Relaxed crystal structures

PrNdN2 (R-3m), relaxed in r2SCAN+rVV10:
{"group": "R-3m", "cell": {"a": 3.66, "c": 17.931}, "sites": [["Pr", "3a", 0, 0, 0], ["Nd", "3b", 0, 0, 0.5], ["N", "6c", 0, 0, 0.2492]]}

NdPmN2 (R-3m), relaxed in r2SCAN+rVV10:
{"group": "R-3m", "cell": {"a": 3.618, "c": 17.726}, "sites": [["Pm", "3a", 0, 0, 0], ["Nd", "3b", 0, 0, 0.5], ["N", "6c", 0, 0, 0.2509]]}

NdAgSe2 (R-3m), relaxed in r2SCAN+rVV10:
{"group": "R-3m", "cell": {"a": 4.283, "c": 18.912}, "sites": [["Ag", "3a", 0, 0, 0], ["Nd", "3b", 0, 0, 0.5], ["Se", "6c", 0, 0, 0.2525]]}

LiNdSe2 (P3m1), relaxed in r2SCAN+rVV10:
{"group": "P3m1", "cell": {"a": 4.238, "c": 6.938}, "sites": [["Nd", "1a", 0, 0, 0.007], ["Se", "1b", "1/3", "2/3", 0.2284], ["Se", "1c", "2/3", "1/3", 0.7489], ["Li", "1b", "1/3", "2/3", 0.5882]]}
